Relaxed structures: P42/mnm IrO2(101) on P63/mmc Tb(10-10)

4 cells of IrO2(101) on 5 of Tb(10-10), with [10-1] along [0001]; the film is strained by +2.9% and +1.7% in the plane and −1.8% along its normal. The learned potential PET-MAD placed the film on the substrate, for up to three pairs of terminations. DFT then relaxed up to 6 Å on each side of the interface, with the rest of the substrate held and the rest of the film rigid, and the same atoms of each slab alone.

The interface (40 Ir, 80 O and 40 Tb atoms), relaxed in r2SCAN+rVV10:
160
Lattice="0 5.6322 0 -18.1806 0 0 0 0 38.4" pbc="T T F"
Tb -16.377 4.223 7.63
Tb -12.741 4.223 7.63
Tb -9.105 4.223 7.63
Tb -5.469 4.223 7.63
Tb -1.833 4.223 7.63
Tb -14.56 1.403 8.717
Tb -10.924 1.403 8.717
Tb -7.287 1.403 8.717
Tb -3.651 1.403 8.717
Tb -0.015 1.403 8.717
Tb -14.552 4.223 10.689
Tb -10.916 4.223 10.689
Tb -7.28 4.223 10.689
Tb -3.643 4.223 10.689
Tb -0.007 4.223 10.689
Tb -16.365 1.405 11.763
Tb -12.729 1.405 11.763
Tb -9.093 1.405 11.763
Tb -5.457 1.405 11.763
Tb -1.821 1.405 11.763
Tb -16.213 4.287 13.783
Tb -1.847 4.253 13.909
Tb -5.533 4.106 14.031
Tb -12.68 4.251 14.037
Tb -9.131 4.215 14.066
Tb -17.862 1.542 14.501
Tb -3.943 1.246 14.559
Tb -7.305 1.342 14.657
Tb -10.912 1.437 14.735
Tb -14.546 1.445 14.805
Tb -1.757 1.816 16.57
Tb -18.171 4.58 16.58
Tb -15.183 4.494 17.68
Tb -11.118 4.464 17.68
Tb -6.899 4.462 17.8
Tb -8.809 1.66 17.892
Tb -4.707 1.688 17.874
Tb -13.015 1.606 17.965
Tb -17.277 1.67 18.042
Tb -2.736 4.523 17.965
O -1.17 0.491 18.418
O -0.657 3.329 18.409
O -10.475 0.585 18.801
O -14.841 0.656 18.842
O -9.588 3.441 18.812
O -5.183 3.538 18.841
O -6.057 0.491 19.001
O -13.97 3.311 18.974
Ir -2.155 2.223 19.445
Ir -17.827 5.007 19.457
Ir -11.126 2.34 19.635
Ir -6.709 2.325 19.647
Ir -13.289 5.097 19.644
Ir -8.871 5.142 19.613
Ir -15.584 2.346 19.721
Ir -4.397 5.171 19.72
O -17.178 1.179 20.334
O -2.78 4.026 20.299
O -12.609 1.216 20.424
O -8.191 1.238 20.408
O -3.574 1.223 20.433
O -16.424 4.008 20.449
O -11.832 4.028 20.438
O -7.393 4.055 20.423
O -1.133 2.572 21.463
O -0.674 5.39 21.458
O -10.214 2.599 21.622
O -5.699 2.595 21.605
O -14.293 5.396 21.607
O -9.777 5.414 21.624
O -14.754 2.589 21.667
O -5.236 5.416 21.665
Ir -17.995 1.377 22.222
Ir -1.993 4.197 22.216
Ir -13.412 1.392 22.299
Ir -8.898 1.4 22.302
Ir -4.329 1.424 22.297
Ir -15.663 4.231 22.302
Ir -11.098 4.217 22.303
Ir -6.586 4.221 22.297
O -16.58 0.218 23.022
O -12.014 0.206 23.043
O -7.487 0.212 23.043
O -2.9 0.217 23.012
O -17.091 3.027 23.016
O -12.504 3.021 23.046
O -7.984 3.029 23.035
O -3.41 3.038 23.02
O -0.647 1.618 24.026
O -1.167 4.433 24.025
O -14.253 1.596 24.075
O -9.722 1.607 24.078
O -5.169 1.606 24.066
O -14.821 4.426 24.069
O -10.271 4.424 24.075
O -5.742 4.413 24.074
Ir -15.679 0.446 24.804
Ir -11.134 0.446 24.804
Ir -6.589 0.446 24.804
Ir -2.043 0.446 24.804
Ir -17.95 3.262 24.804
Ir -13.405 3.262 24.804
Ir -8.86 3.262 24.804
Ir -4.314 3.262 24.804
O -16.588 2.068 25.586
O -12.043 2.068 25.586
O -7.498 2.068 25.586
O -2.953 2.068 25.586
O -17.041 4.884 25.587
O -12.496 4.884 25.587
O -7.95 4.884 25.587
O -3.405 4.884 25.587
O -14.797 0.675 26.574
O -10.252 0.675 26.574
O -5.707 0.675 26.574
O -1.162 0.675 26.574
O -14.29 3.491 26.574
O -9.745 3.491 26.574
O -5.199 3.491 26.574
O -0.654 3.491 26.574
Ir -15.659 2.318 27.356
Ir -11.114 2.318 27.356
Ir -6.569 2.318 27.356
Ir -2.024 2.318 27.356
Ir -17.971 5.135 27.357
Ir -13.426 5.135 27.357
Ir -8.881 5.135 27.357
Ir -4.336 5.135 27.357
O -17.083 1.152 28.093
O -12.538 1.152 28.093
O -7.993 1.152 28.093
O -3.448 1.152 28.093
O -16.544 3.97 28.091
O -11.998 3.97 28.091
O -7.453 3.97 28.091
O -2.908 3.97 28.091
O -14.779 2.581 29.131
O -10.234 2.581 29.131
O -5.689 2.581 29.131
O -1.143 2.581 29.131
O -14.312 5.398 29.13
O -9.767 5.398 29.13
O -5.222 5.398 29.13
O -0.677 5.398 29.13
Ir -17.827 1.442 29.864
Ir -13.282 1.442 29.864
Ir -8.736 1.442 29.864
Ir -4.191 1.442 29.864
Ir -15.806 4.259 29.864
Ir -11.26 4.259 29.864
Ir -6.715 4.259 29.864
Ir -2.17 4.259 29.864
O -16.596 0.177 30.63
O -12.051 0.177 30.63
O -7.506 0.177 30.63
O -2.961 0.177 30.63
O -17.04 2.996 30.628
O -12.495 2.996 30.628
O -7.95 2.996 30.628
O -3.405 2.996 30.628

The strained slab of P42/mnm IrO2(101) alone (40 Ir and 80 O atoms), relaxed in r2SCAN+rVV10:
120
Lattice="0 5.6322 0 -18.1806 0 0 0 0 25.6" pbc="T T F"
O -14.722 0.785 7.043
O -10.177 0.785 7.043
O -5.632 0.785 7.043
O -1.087 0.785 7.042
O -14.283 3.601 7.043
O -9.738 3.601 7.043
O -5.193 3.601 7.044
O -0.648 3.601 7.043
Ir -15.521 2.33 7.772
Ir -10.976 2.329 7.772
Ir -6.431 2.329 7.772
Ir -1.885 2.329 7.772
Ir -18.029 5.146 7.772
Ir -13.484 5.146 7.772
Ir -8.938 5.146 7.772
Ir -4.393 5.146 7.772
O -17.006 1.188 8.482
O -12.461 1.188 8.482
O -7.916 1.188 8.482
O -3.371 1.189 8.483
O -16.544 4.004 8.483
O -11.998 4.004 8.483
O -7.453 4.004 8.483
O -2.908 4.004 8.483
O -14.769 2.647 9.548
O -10.223 2.648 9.548
O -5.678 2.647 9.548
O -1.133 2.647 9.548
O -14.236 5.463 9.547
O -9.691 5.463 9.547
O -5.146 5.463 9.548
O -0.601 5.463 9.548
Ir -17.888 1.467 10.261
Ir -13.343 1.467 10.262
Ir -8.798 1.467 10.262
Ir -4.253 1.467 10.262
Ir -15.662 4.284 10.262
Ir -11.116 4.284 10.262
Ir -6.571 4.284 10.262
Ir -2.026 4.284 10.262
O -16.515 0.296 11.037
O -11.97 0.296 11.037
O -7.425 0.296 11.037
O -2.88 0.296 11.037
O -17.035 3.112 11.037
O -12.489 3.112 11.037
O -7.944 3.112 11.037
O -3.399 3.112 11.037
O -14.246 1.705 12.038
O -9.701 1.705 12.038
O -5.156 1.705 12.038
O -0.611 1.705 12.038
O -14.758 4.521 12.038
O -10.213 4.521 12.038
O -5.668 4.521 12.038
O -1.123 4.521 12.038
Ir -15.639 0.527 12.801
Ir -11.094 0.527 12.801
Ir -6.549 0.527 12.801
Ir -2.004 0.527 12.801
Ir -17.91 3.343 12.801
Ir -13.365 3.343 12.801
Ir -8.82 3.343 12.801
Ir -4.275 3.343 12.801
O -16.548 2.149 13.583
O -12.003 2.149 13.583
O -7.458 2.149 13.583
O -2.913 2.149 13.583
O -17.001 4.965 13.584
O -12.456 4.965 13.584
O -7.911 4.965 13.584
O -3.366 4.965 13.584
O -14.758 0.756 14.571
O -10.213 0.756 14.571
O -5.668 0.756 14.571
O -1.122 0.756 14.571
O -14.25 3.573 14.571
O -9.705 3.573 14.571
O -5.16 3.573 14.571
O -0.615 3.573 14.571
Ir -15.62 2.4 15.353
Ir -11.075 2.4 15.353
Ir -6.529 2.4 15.353
Ir -1.984 2.4 15.353
Ir -17.932 5.216 15.354
Ir -13.387 5.216 15.354
Ir -8.842 5.216 15.354
Ir -4.296 5.216 15.354
O -17.044 1.233 16.09
O -12.499 1.233 16.09
O -7.954 1.233 16.09
O -3.408 1.233 16.09
O -16.504 4.052 16.088
O -11.959 4.052 16.088
O -7.414 4.052 16.088
O -2.869 4.052 16.088
O -14.739 2.662 17.128
O -10.194 2.662 17.128
O -5.649 2.662 17.128
O -1.104 2.662 17.128
O -14.273 5.479 17.127
O -9.727 5.479 17.127
O -5.182 5.479 17.127
O -0.637 5.479 17.127
Ir -17.787 1.524 17.861
Ir -13.242 1.524 17.861
Ir -8.697 1.524 17.861
Ir -4.152 1.524 17.861
Ir -15.766 4.34 17.861
Ir -11.221 4.34 17.861
Ir -6.676 4.34 17.861
Ir -2.131 4.34 17.861
O -16.556 0.258 18.627
O -12.011 0.258 18.627
O -7.466 0.258 18.627
O -2.921 0.258 18.627
O -17.001 3.077 18.625
O -12.456 3.077 18.625
O -7.91 3.077 18.625
O -3.365 3.077 18.625
